Relaxed surfaces of Ge3N4 (Pmn21)

Miller indices refer to the conventional cell with roughly a = 3.1 Å, b = 6.8 Å, c = 8.0 Å. A slab's termination, or an adsorbate's site, needn't be the most stable one. Unless it was free, the lattice is the bulk crystal's, which may come from another functional.

A (010) slab (24 Ge and 32 N atoms), relaxed in r2SCAN:
56
Lattice="3.0924 0 0 0 15.6397 0 0 0 27.1622" pbc="T T F"
N 2.013 1.166 7.281
N 1.084 8.986 7.281
N 2.669 6.329 7.849
N 0.429 14.149 7.849
Ge 0.463 0.361 7.966
Ge 2.634 8.181 7.966
N 0.841 3.721 8.375
N 2.256 11.54 8.375
Ge 2.328 2.637 8.516
Ge 1.116 5.548 8.537
Ge 0.769 10.457 8.516
Ge 1.981 13.368 8.537
N 0.032 1.327 9.598
N 3.065 9.147 9.598
N 1.356 6.04 10.298
N 1.741 13.86 10.298
Ge 2.921 6.129 11.306
Ge 0.176 13.949 11.306
Ge 0.055 1.47 11.418
Ge 3.042 9.29 11.418
N 1.591 2.375 11.897
N 1.506 10.195 11.897
N 3.035 7.655 12.279
N 0.063 15.475 12.279
N 3.012 4.755 12.49
N 0.085 12.575 12.49
Ge 1.477 3.871 12.939
Ge 1.62 11.691 12.939
Ge 3.058 7.782 14.119
Ge 0.039 15.601 14.119
N 1.57 0.845 14.572
N 1.527 8.665 14.572
N 1.385 3.743 14.776
N 1.712 11.563 14.776
N 2.964 6.285 15.164
N 0.133 14.105 15.164
Ge 1.407 5.377 15.639
Ge 1.69 13.197 15.639
Ge 1.421 2.218 15.754
Ge 1.676 10.038 15.754
N 2.943 2.14 16.765
N 0.154 9.959 16.765
N 1.479 5.23 17.457
N 1.618 13.049 17.457
Ge 2.679 1.63 18.522
Ge 2.304 6.536 18.525
Ge 0.418 9.45 18.522
Ge 0.793 14.356 18.525
N 0.698 7.623 18.667
N 2.399 15.442 18.667
Ge 1.078 4.26 19.09
Ge 2.02 12.08 19.09
N 1.137 2.408 19.216
N 1.96 10.228 19.216
N 2.619 5.069 19.765
N 0.478 12.888 19.765
